Relaxed structures from a DFT study of an N dangling bond (backed by three Ga) near the interface of HfO2 on GaN(0001)

They can include metastable forms and reference structures, such as a clean host or a free molecule. Learned potentials proposed many of the starting structures, and made any amorphous part.

A reaction's end (Ga75H5Hf36N75O73, charge +1), relaxed in r2SCAN:
264
Lattice="11.4785 0 0 -0.4415 11.47 0 0.3635 -0.1144 23.3649" pbc="T T T"
N 6.732 0.394 0.072
N 8.994 2.642 0.123
N 5.885 3.369 0.116
N 2.628 3.964 0.12
N 4.926 6.367 0.095
N 1.851 7.023 0.123
N 10.267 7.884 0.089
N 1.016 10.258 0.091
N 0.601 1.595 0.207
N 11.041 4.731 0.158
N 7.017 8.634 0.189
N 4.183 9.339 0.201
N 8.052 5.635 0.302
N 9.351 10.936 0.317
N 3.718 0.977 0.385
Ga 4.436 4.561 0.734
Ga 0.574 8.435 0.696
Ga 8.831 9.087 0.725
Ga 8.506 0.859 0.766
Ga 1.322 5.261 0.813
Ga 9.878 6.126 0.837
Ga 2.821 10.594 0.766
Ga 5.442 1.621 0.897
Ga 2.286 2.189 0.915
Ga 10.783 2.91 0.868
Ga 7.624 3.814 0.928
Ga 6.66 6.866 0.936
Ga 3.577 7.594 0.875
Ga 5.858 10.058 0.853
Ga -0.313 11.388 0.992
N 8.491 0.768 2.741
N 4.481 4.568 2.724
N 0.538 8.393 2.698
N 8.902 9.137 2.72
N 5.412 1.54 2.819
N 2.299 2.255 2.844
N 10.709 3.007 2.816
N 7.612 3.82 2.839
N 1.391 5.316 2.767
N 9.809 6.103 2.785
N 6.691 6.856 2.844
N 3.603 7.614 2.803
N 5.847 9.972 2.8
N 2.751 10.663 2.756
N -0.352 11.413 2.886
Ga 6.742 0.267 3.438
Ga 3.637 0.971 3.417
Ga 8.94 2.52 3.447
Ga 5.817 3.33 3.431
Ga 2.728 4.057 3.414
Ga 11.117 4.808 3.43
Ga 4.915 6.335 3.432
Ga 1.823 7.107 3.401
Ga 10.25 7.902 3.387
Ga 7.153 8.665 3.418
Ga 4.076 9.412 3.406
Ga 1.004 10.137 3.43
Ga 9.329 10.913 3.413
Ga 0.537 1.742 3.479
Ga 8.052 5.611 3.461
N 6.724 0.237 5.378
N 3.623 0.986 5.364
N 0.519 1.758 5.414
N 8.924 2.521 5.397
N 5.823 3.309 5.372
N 2.726 4.064 5.37
N 11.111 4.819 5.388
N 8.033 5.6 5.401
N 4.929 6.354 5.376
N 1.831 7.112 5.363
N 10.235 7.888 5.356
N 7.15 8.648 5.371
N 4.064 9.402 5.362
N 0.971 10.158 5.382
N 9.342 10.926 5.367
Ga 8.482 0.732 6.031
Ga 5.391 1.506 5.981
Ga 2.297 2.266 5.992
Ga 10.683 3.041 6.049
Ga 7.596 3.805 6.008
Ga 4.492 4.575 6.003
Ga 1.397 5.333 6.016
Ga 9.802 6.111 6.025
Ga 6.694 6.875 6.02
Ga 3.598 7.628 6.003
Ga 0.511 8.381 6.023
Ga 8.909 9.15 6.028
Ga 5.825 9.918 6.006
Ga 2.739 10.672 6.003
Ga 11.111 11.434 6.005
N 5.395 1.492 7.918
N 2.29 2.269 7.935
N 4.497 4.574 7.942
N 2.726 10.676 7.95
N 11.545 -0.018 7.958
N 8.478 0.72 7.98
N 10.683 3.046 8.019
N 7.597 3.798 7.956
N 1.39 5.334 7.982
N 9.787 6.104 7.984
N 6.684 6.878 7.977
N 3.586 7.627 7.964
N 0.494 8.382 7.981
N 8.902 9.156 7.986
N 5.812 9.911 7.955
Ga 3.628 1 8.543
Ga 5.816 3.274 8.534
Ga 6.7 0.214 8.592
Ga 0.543 1.748 8.605
Ga 8.902 2.502 8.591
Ga 2.736 4.048 8.552
Ga 11.103 4.847 8.645
Ga 8.01 5.596 8.586
Ga 4.912 6.358 8.599
Ga 1.826 7.122 8.612
Ga 7.136 8.665 8.643
Ga 4.053 9.409 8.598
Ga 0.949 10.181 8.57
Ga 10.203 7.884 8.654
Ga 9.364 10.925 8.651
N 6.701 0.202 10.537
N 3.645 1.01 10.467
N 5.815 3.257 10.458
N 2.762 4.038 10.489
N 7.978 5.588 10.534
N 0.935 10.196 10.506
N 0.566 1.763 10.584
N 8.894 2.48 10.564
N 4.878 6.359 10.565
N 1.795 7.118 10.597
N 10.184 7.881 10.614
N 7.118 8.683 10.598
N 4.03 9.416 10.554
N 9.38 10.931 10.617
N 11.102 4.857 10.657
Ga 7.549 3.784 11.046
Ga 2.37 2.269 11.132
Ga 10.673 3.029 11.078
Ga 4.526 4.53 11.112
Ga 1.464 5.28 11.134
Ga 6.669 6.896 11.139
Ga 0.465 8.449 11.126
Ga 2.707 10.718 11.079
Ga 8.442 0.665 11.173
Ga 5.399 1.496 11.156
Ga 3.562 7.657 11.192
Ga 11.579 -0.023 11.263
Ga 9.699 6.119 11.296
Ga 5.769 9.943 11.272
Ga 8.879 9.158 11.361
O 10.584 2.806 12.934
O 7.494 3.669 12.915
O 4.794 4.221 12.94
H 8.855 9.245 12.912
O 2.478 11.044 12.858
O 5.369 1.292 12.961
O 2.496 2.4 13.032
O 2.045 5.266 12.952
O 6.397 6.9 12.981
O 0.611 8.631 13.006
O 0.317 0.082 13.143
O 8.295 0.603 13.101
O 9.226 6.229 13.065
O 3.369 7.874 13.079
O 5.611 9.94 13.133
Hf 8.797 2.469 13.892
Hf 1.518 7.045 13.89
Hf 0.68 1.938 13.986
Hf 3.909 0.839 14.141
Hf 6.424 5.102 14.061
Hf 5.126 8.041 14.166
Hf 3.329 4.35 14.324
Hf 1.213 10.204 14.332
O 4.68 6.034 14.601
Hf 6.862 11.084 14.625
O 11.416 5.991 14.686
O 6.82 9.002 14.946
O 8.941 4.103 15.045
Hf 9.405 6.187 14.998
O 3.071 10.454 15.147
O 1.872 0.825 15.169
O 1.449 3.415 15.217
O 10.448 1.843 15.373
O 3.969 2.55 15.431
O 2.389 5.9 15.444
O 5.548 0.409 15.531
O 7.749 1.715 15.528
O 1.452 8.276 15.483
O 7.405 6.327 15.559
O 6.029 4.097 15.76
O -0.149 10.174 15.816
O 8.543 10.728 15.864
O 4.288 8.39 16.093
O 9.68 7.951 16.203
Hf 0.649 4.96 16.339
Hf 7.831 8.841 16.622
Hf 10.687 0.185 16.674
Hf 5.99 2.23 16.684
Hf 4.175 10.407 16.824
Hf 9.33 3.132 16.89
O 9.926 5.273 16.856
Hf 2.507 2.2 16.985
Hf 2.956 7.169 16.968
O 6.227 10.186 17.08
Hf -0.031 8.59 17.178
O 4.599 5.833 17.274
O 2.342 4.303 17.397
Hf 6.643 5.46 17.375
O 0.817 1.25 17.55
O 0.693 6.605 17.514
O 7.51 3.45 17.591
O 3.523 0.512 17.681
O 11.304 3.666 17.694
O 6.894 7.495 17.878
O 2.015 8.918 17.855
O 9.793 1.441 18.056
O 4.424 2.859 18.058
O 10.622 10.205 18.206
O 6.058 0.909 18.351
O 8.176 9.579 18.637
Hf 3.737 4.754 18.768
O 4.416 9.76 18.787
Hf 10.336 5.565 18.88
O 8.369 5.749 18.854
O 3.06 6.747 19.038
O 10.322 7.614 19.116
Hf 6.335 10.539 19.105
Hf 11.533 2.262 19.212
O 5.815 4.87 19.212
O 2.249 2.606 19.348
Hf 4.232 1.23 19.57
O 10.054 3.678 19.747
Hf 7.918 7.595 19.67
Hf 2.834 8.942 19.691
Hf 9.611 10.493 19.942
O 2.282 10.733 20.293
O 8.277 0.141 20.398
O 11.333 0.595 20.35
O 6.425 8.918 20.415
O 1.453 5.048 20.631
O 5.588 0.001 20.715
O 5.529 2.525 20.696
O 1.306 7.876 20.81
O 3.928 4.737 20.967
O 9.006 8.767 20.996
Hf 6 4.534 21.09
O 10.125 5.883 21.106
O 6.878 6.464 21.149
O 3.979 7.917 21.121
O 11.153 9.873 21.217
O 0.285 2.849 21.319
O 7.927 3.466 21.348
Hf 10.799 7.85 21.292
O 2.974 1.445 21.392
Hf 2.59 6.466 21.406
Hf 6.943 1.179 21.462
Hf 2.216 3.318 21.468
Hf 1.428 -0.057 21.614
Hf 10.128 3.935 21.76
Hf 5.778 8.043 22.048
H 7.579 3.347 22.268
H 4.011 0.962 22.731
H 8.299 5.696 22.665
H 9.823 10.812 22.671

A reaction's end (Ga75H5Hf36N75O73, charge +1), relaxed in r2SCAN:
264
Lattice="11.4785 0 0 -0.4415 11.47 0 0.3635 -0.1144 23.3649" pbc="T T T"
N 6.738 0.414 0.088
N 8.961 2.598 0.087
N 5.785 3.388 0.084
N 2.577 3.976 0.104
N 10.986 4.715 0.145
N 4.906 6.409 0.059
N 1.84 7.026 0.11
N 10.253 7.863 0.102
N 1.009 10.25 0.101
N 0.586 1.586 0.175
N 7.013 8.634 0.182
N 4.178 9.367 0.191
N 8.02 5.612 0.34
N 9.344 10.922 0.323
N 3.681 0.983 0.356
Ga 4.375 4.581 0.715
Ga 0.564 8.428 0.7
Ga 8.828 9.078 0.733
Ga 8.506 0.841 0.796
Ga 10.747 2.906 0.831
Ga 7.556 3.76 0.825
Ga 1.272 5.261 0.791
Ga 2.8 10.609 0.769
Ga 5.401 1.63 0.87
Ga 2.259 2.205 0.897
Ga 9.861 6.098 0.853
Ga 6.624 6.868 0.935
Ga 3.55 7.6 0.873
Ga 5.865 10.083 0.86
Ga -0.323 11.384 0.986
N 4.453 4.581 2.708
N 0.522 8.391 2.699
N 8.891 9.132 2.724
N 8.48 0.758 2.755
N 5.389 1.539 2.798
N 2.279 2.257 2.828
N 10.688 2.999 2.793
N 7.582 3.802 2.779
N 1.366 5.318 2.753
N 9.79 6.098 2.795
N 6.673 6.853 2.836
N 3.588 7.622 2.796
N 5.836 9.972 2.796
N 2.74 10.666 2.752
N -0.364 11.413 2.88
Ga 6.722 0.274 3.434
Ga 3.619 0.978 3.409
Ga 8.915 2.527 3.427
Ga 5.798 3.333 3.404
Ga 2.705 4.061 3.402
Ga 11.098 4.797 3.422
Ga 8.027 5.585 3.435
Ga 4.896 6.336 3.429
Ga 1.805 7.104 3.397
Ga 10.236 7.894 3.39
Ga 7.142 8.66 3.418
Ga 4.064 9.416 3.407
Ga 0.991 10.136 3.426
Ga 9.32 10.909 3.418
Ga 0.517 1.745 3.469
N 6.71 0.237 5.372
N 3.61 0.988 5.356
N 0.507 1.759 5.405
N 8.909 2.524 5.384
N 5.808 3.309 5.353
N 2.713 4.064 5.36
N 11.1 4.814 5.38
N 8.018 5.592 5.382
N 4.916 6.354 5.371
N 1.821 7.11 5.358
N 10.224 7.885 5.356
N 7.138 8.646 5.368
N 4.054 9.402 5.359
N 0.962 10.157 5.378
N 9.333 10.924 5.369
Ga 8.47 0.734 6.022
Ga 5.378 1.51 5.975
Ga 2.285 2.267 5.986
Ga 10.669 3.039 6.041
Ga 7.58 3.803 6.001
Ga 4.48 4.572 5.996
Ga 1.385 5.33 6.011
Ga 9.787 6.104 6.014
Ga 6.684 6.869 6.012
Ga 3.587 7.626 6.001
Ga 0.502 8.38 6.02
Ga 8.899 9.148 6.026
Ga 5.815 9.918 6.004
Ga 2.729 10.674 5.999
Ga 11.102 11.434 6.001
N 5.388 1.494 7.913
N 2.285 2.268 7.931
N 4.492 4.571 7.938
N 2.722 10.678 7.946
N 11.54 -0.017 7.954
N 8.471 0.722 7.973
N 10.676 3.045 8.012
N 7.588 3.798 7.952
N 1.384 5.332 7.978
N 9.778 6.102 7.977
N 6.678 6.874 7.971
N 3.581 7.624 7.962
N 0.489 8.382 7.978
N 8.894 9.154 7.982
N 5.806 9.91 7.952
Ga 3.625 1.002 8.545
Ga 5.809 3.272 8.54
Ga 6.693 0.216 8.587
Ga 0.538 1.75 8.6
Ga 8.896 2.505 8.586
Ga 2.731 4.047 8.55
Ga 11.097 4.846 8.639
Ga 8.004 5.595 8.586
Ga 4.908 6.354 8.599
Ga 1.821 7.119 8.608
Ga 10.197 7.881 8.647
Ga 7.129 8.661 8.639
Ga 4.046 9.408 8.593
Ga 0.945 10.182 8.565
Ga 9.358 10.925 8.641
N 6.699 0.202 10.533
N 3.65 1.011 10.472
N 5.814 3.251 10.468
N 2.763 4.037 10.489
N 7.977 5.588 10.537
N 4.027 9.413 10.549
N 0.936 10.198 10.501
N 0.568 1.765 10.578
N 8.894 2.485 10.559
N 4.878 6.354 10.568
N 1.794 7.116 10.594
N 10.182 7.881 10.607
N 7.115 8.677 10.594
N 9.379 10.931 10.606
N 11.101 4.858 10.652
Ga 2.372 2.268 11.134
Ga 10.675 3.03 11.076
Ga 7.548 3.786 11.053
Ga 4.526 4.526 11.123
Ga 1.464 5.277 11.134
Ga 6.667 6.893 11.149
Ga 0.464 8.449 11.116
Ga 2.708 10.718 11.08
Ga 8.444 0.669 11.157
Ga 5.402 1.49 11.178
Ga 3.561 7.655 11.187
Ga 11.578 -0.021 11.252
Ga 9.699 6.121 11.296
Ga 5.767 9.939 11.26
Ga 8.877 9.16 11.353
O 10.597 2.81 12.933
O 7.505 3.68 12.925
H 8.85 9.251 12.904
O 2.499 11.04 12.862
O 5.392 1.266 12.99
O 2.51 2.4 13.036
O 4.798 4.212 12.952
O 2.049 5.261 12.951
O 6.394 6.89 12.994
O 0.616 8.63 12.992
O 0.329 0.087 13.127
O 8.308 0.615 13.08
O 9.242 6.238 13.071
O 3.372 7.866 13.078
O 5.611 9.936 13.118
Hf 8.809 2.472 13.892
Hf 1.519 7.044 13.882
Hf 0.694 1.933 13.985
Hf 6.428 5.093 14.093
Hf 3.916 0.824 14.174
Hf 5.116 8.027 14.173
Hf 3.331 4.337 14.333
Hf 1.221 10.203 14.316
O 4.686 6.023 14.622
Hf 6.842 11.104 14.575
O 11.428 5.979 14.688
O 6.788 9.022 14.945
Hf 9.417 6.178 15.002
O 8.958 4.099 15.059
O 1.879 0.808 15.156
O 1.478 3.407 15.22
O 3.078 10.435 15.158
O 10.452 1.835 15.364
O 2.4 5.918 15.426
O 7.727 1.717 15.502
O 3.98 2.533 15.469
O 1.427 8.281 15.473
O 5.554 0.376 15.564
O 7.423 6.314 15.568
O 6.035 4.093 15.797
O 11.304 10.17 15.768
O 8.517 10.743 15.849
O 4.286 8.357 16.118
O 9.69 7.947 16.207
Hf 0.684 4.955 16.331
Hf 7.831 8.871 16.59
Hf 10.699 0.184 16.66
Hf 6.003 2.218 16.704
Hf 4.175 10.363 16.85
Hf 9.355 3.134 16.9
O 9.962 5.265 16.868
Hf 2.513 2.219 17.043
Hf 2.989 7.098 17.008
Hf -0.003 8.595 17.123
O 6.213 10.133 17.149
O 4.669 5.855 17.33
O 2.428 4.371 17.368
Hf 6.69 5.458 17.425
O 0.836 1.202 17.54
O 0.692 6.601 17.537
O 7.532 3.443 17.608
O 11.369 3.603 17.606
O 3.538 0.506 17.7
O 2.085 8.899 17.836
O 6.925 7.517 17.855
O 9.79 1.423 18.039
O 4.425 2.816 18.126
O 10.672 10.191 18.18
O 6.122 0.91 18.371
O 8.232 9.591 18.629
Hf 3.835 4.709 18.803
O 8.407 5.794 18.821
Hf 10.385 5.608 18.858
O 4.402 9.89 18.876
O 3.06 6.705 19.084
O 10.315 7.644 19.134
Hf 11.524 2.258 19.183
Hf 6.391 10.55 19.15
O 2.097 2.741 19.314
O 5.877 4.899 19.314
Hf 4.316 1.042 19.612
O 10.07 3.721 19.644
Hf 8.017 7.662 19.579
Hf 2.825 8.932 19.7
Hf 9.687 10.48 19.94
O 11.419 0.56 20.309
O 2.354 10.741 20.342
O 8.385 0.138 20.427
O 6.455 8.866 20.394
O 5.542 2.444 20.712
O 5.735 0.006 20.768
O 1.302 5.119 20.762
O 1.325 7.89 20.811
O 3.863 4.669 20.947
O 9.037 8.77 21.02
O 10.015 5.894 21.114
O 3.987 7.936 21.107
Hf 6.13 4.264 21.176
O 7.055 6.48 21.214
O 11.19 9.859 21.238
O 2.963 1.488 21.315
O 11.67 2.822 21.293
O 7.938 3.376 21.275
Hf 10.824 7.829 21.32
Hf 2.133 3.336 21.431
Hf 2.614 6.426 21.387
Hf 7.126 1.27 21.503
Hf 1.447 -0.044 21.626
Hf 10.018 3.898 21.68
H 7.785 6.613 21.834
Hf 5.713 8.137 22.079
H 3.997 0.973 22.703
H 8.402 5.525 22.691
H 9.798 10.806 22.675

A reaction's end (Ga75H5Hf36N75O73, charge +1), relaxed in r2SCAN:
264
Lattice="11.4785 0 0 -0.4415 11.47 0 0.3635 -0.1144 23.3649" pbc="T T T"
N 6.73 0.403 0.085
N 8.956 2.572 0.087
N 5.787 3.349 0.084
N 2.576 3.962 0.144
N 4.913 6.355 0.082
N 1.845 7.023 0.131
N 10.26 7.855 0.091
N 1.005 10.239 0.099
N 0.59 1.569 0.196
N 10.964 4.687 0.184
N 7.01 8.614 0.198
N 4.182 9.324 0.185
N 3.669 0.962 0.332
N 9.339 10.907 0.333
N 7.992 5.603 0.36
Ga 4.38 4.551 0.729
Ga 0.566 8.42 0.709
Ga 8.822 9.06 0.732
Ga 2.808 10.572 0.747
Ga 8.489 0.811 0.802
Ga 7.539 3.757 0.827
Ga 1.269 5.261 0.806
Ga 9.83 6.1 0.845
Ga 5.848 10.056 0.837
Ga 5.393 1.6 0.874
Ga 2.264 2.187 0.911
Ga 10.747 2.871 0.873
Ga 3.568 7.587 0.869
Ga 6.62 6.856 0.971
Ga -0.322 11.357 0.989
N 4.453 4.56 2.722
N 0.518 8.377 2.706
N 8.888 9.117 2.726
N 2.74 10.65 2.743
N 8.476 0.744 2.76
N 5.382 1.521 2.801
N 2.278 2.238 2.839
N 10.682 2.98 2.814
N 7.581 3.787 2.782
N 1.36 5.304 2.764
N 9.782 6.087 2.792
N 3.587 7.602 2.8
N 5.833 9.958 2.79
N 6.663 6.845 2.867
N -0.367 11.397 2.884
Ga 6.715 0.253 3.431
Ga 3.616 0.956 3.413
Ga 8.905 2.51 3.436
Ga 5.796 3.314 3.408
Ga 2.702 4.045 3.405
Ga 11.09 4.789 3.424
Ga 8.022 5.573 3.439
Ga 4.888 6.32 3.44
Ga 1.806 7.092 3.398
Ga 10.232 7.881 3.392
Ga 7.136 8.653 3.422
Ga 4.064 9.4 3.399
Ga 0.993 10.123 3.425
Ga 9.318 10.892 3.418
Ga 0.517 1.724 3.478
N 6.708 0.223 5.372
N 3.609 0.973 5.361
N 0.505 1.745 5.412
N 8.905 2.51 5.39
N 5.807 3.295 5.358
N 2.71 4.05 5.364
N 11.096 4.803 5.383
N 8.015 5.579 5.388
N 4.912 6.34 5.381
N 1.819 7.098 5.361
N 10.221 7.872 5.359
N 7.137 8.636 5.374
N 4.052 9.389 5.358
N 0.961 10.144 5.379
N 9.331 10.911 5.37
Ga 8.468 0.72 6.021
Ga 5.378 1.495 5.974
Ga 2.284 2.254 5.986
Ga 10.666 3.027 6.042
Ga 7.577 3.791 6.003
Ga 4.477 4.559 5.997
Ga 1.382 5.319 6.01
Ga 9.784 6.092 6.015
Ga 6.681 6.858 6.012
Ga 3.585 7.615 6.003
Ga 0.5 8.367 6.018
Ga 8.896 9.136 6.028
Ga 5.812 9.905 6.004
Ga 2.729 10.658 5.998
Ga 11.1 11.419 6.001
N 5.389 1.482 7.912
N 2.285 2.258 7.932
N 4.49 4.561 7.939
N 2.722 10.664 7.945
N 11.539 -0.029 7.954
N 8.471 0.71 7.974
N 10.674 3.035 8.014
N 7.586 3.787 7.954
N 1.383 5.323 7.978
N 9.777 6.093 7.978
N 6.676 6.865 7.973
N 3.58 7.614 7.965
N 0.489 8.37 7.978
N 8.893 9.144 7.985
N 5.806 9.898 7.953
Ga 3.625 0.989 8.536
Ga 5.806 3.263 8.535
Ga 2.73 4.038 8.548
Ga 6.694 0.203 8.584
Ga 0.537 1.738 8.595
Ga 8.893 2.493 8.584
Ga 11.096 4.838 8.636
Ga 8.001 5.586 8.582
Ga 4.907 6.344 8.6
Ga 1.821 7.11 8.609
Ga 10.197 7.872 8.645
Ga 7.128 8.65 8.641
Ga 4.048 9.396 8.595
Ga 0.945 10.171 8.56
Ga 9.357 10.914 8.641
N 6.702 0.19 10.53
N 3.652 0.999 10.462
N 5.809 3.246 10.462
N 2.763 4.029 10.487
N 7.975 5.581 10.532
N 0.938 10.19 10.496
N 0.567 1.755 10.573
N 8.891 2.476 10.56
N 11.102 4.853 10.65
N 4.878 6.346 10.57
N 1.797 7.11 10.598
N 10.184 7.876 10.606
N 7.117 8.668 10.598
N 4.032 9.405 10.552
N 9.38 10.923 10.608
Ga 7.543 3.78 11.041
Ga 2.375 2.257 11.119
Ga 10.675 3.024 11.06
Ga 4.524 4.519 11.125
Ga 1.465 5.271 11.133
Ga 0.464 8.444 11.112
Ga 2.71 10.708 11.069
Ga 11.581 -0.032 11.245
Ga 8.444 0.659 11.158
Ga 5.405 1.482 11.158
Ga 6.667 6.884 11.152
Ga 3.565 7.648 11.192
Ga 9.698 6.114 11.285
Ga 5.771 9.931 11.266
Ga 8.878 9.15 11.355
O 10.599 2.809 12.918
O 7.49 3.673 12.911
O 2.063 5.27 12.947
H 8.853 9.25 12.906
O 2.508 11.028 12.853
O 5.413 1.265 12.968
O 2.518 2.37 13.013
O 4.798 4.22 12.956
O 6.393 6.886 12.998
O 0.619 8.64 12.989
O 0.339 0.073 13.122
O 8.31 0.608 13.088
O 9.224 6.256 13.052
O 3.382 7.871 13.085
O 5.627 9.932 13.13
Hf 8.81 2.478 13.863
Hf 1.522 7.05 13.871
Hf 0.697 1.926 13.953
Hf 3.938 0.82 14.138
Hf 6.436 5.091 14.097
Hf 5.126 8.028 14.188
Hf 3.341 4.359 14.343
Hf 1.233 10.204 14.311
O 4.69 6.028 14.631
Hf 6.861 11.09 14.59
O 11.414 5.998 14.663
O 8.945 4.121 15.008
Hf 9.398 6.218 14.982
O 6.808 9.02 14.964
O 1.455 3.427 15.147
O 1.897 0.836 15.164
O 3.09 10.451 15.154
O 10.458 1.835 15.346
O 4 2.527 15.421
O 2.389 5.943 15.417
O 7.755 1.754 15.521
O 1.427 8.305 15.464
O 5.576 0.387 15.554
O 7.41 6.321 15.576
O 6.009 4.106 15.806
O -0.147 10.209 15.779
O 8.536 10.756 15.865
O 4.288 8.363 16.129
O 9.699 7.968 16.225
Hf 0.671 4.947 16.287
Hf 7.839 8.881 16.628
Hf 10.705 0.209 16.676
Hf 6.011 2.226 16.7
Hf 9.315 3.126 16.845
O 9.905 5.291 16.821
Hf 4.188 10.37 16.849
Hf 2.544 2.177 16.945
Hf 2.977 7.1 17.02
Hf 0.027 8.62 17.11
O 6.229 10.162 17.15
O 2.433 4.297 17.256
O 4.614 5.855 17.343
Hf 6.636 5.474 17.44
O 0.68 6.598 17.483
O 0.849 1.283 17.555
O 7.523 3.466 17.602
O 11.282 3.663 17.606
O 3.536 0.489 17.709
O 6.906 7.528 17.878
O 2.101 8.901 17.86
O 9.787 1.46 18.034
O 4.365 2.774 18.123
O 10.668 10.192 18.179
O 6.148 0.945 18.361
O 8.232 9.613 18.643
Hf 3.744 4.657 18.815
Hf 10.338 5.595 18.767
O 8.374 5.796 18.841
O 4.432 9.929 18.879
O 2.964 6.645 19.091
Hf 11.538 2.341 19.198
O 10.376 7.573 19.216
Hf 6.416 10.594 19.159
O 5.796 4.841 19.281
O 1.99 3.096 19.401
Hf 4.369 1.059 19.63
Hf 7.948 7.664 19.648
O 10.135 3.813 19.741
Hf 2.88 8.956 19.726
Hf 9.674 10.54 19.935
O 11.495 0.569 20.227
O 8.398 0.208 20.432
O 6.458 8.915 20.412
O 2.415 10.743 20.415
O 5.546 2.495 20.72
O 5.764 0.05 20.768
O 1.358 7.996 20.832
O 3.761 4.717 20.957
O 9.055 8.815 20.99
O 1.095 5.237 21.055
O 4.029 7.91 21.087
O 2.914 1.562 21.226
Hf 6.152 4.384 21.173
O 9.788 5.935 21.243
H 8.808 6.025 21.219
O 7.022 6.454 21.177
O 7.938 3.447 21.292
Hf 10.865 7.919 21.306
O 11.166 9.918 21.269
O 11.635 2.744 21.355
Hf 2.58 6.463 21.405
Hf 7.119 1.351 21.527
Hf 2.07 3.402 21.492
Hf 1.463 0.004 21.624
Hf 10.042 3.841 21.796
Hf 5.807 8.002 22.045
H 4.008 0.966 22.681
H 8.182 5.677 22.743
H 9.796 10.789 22.686
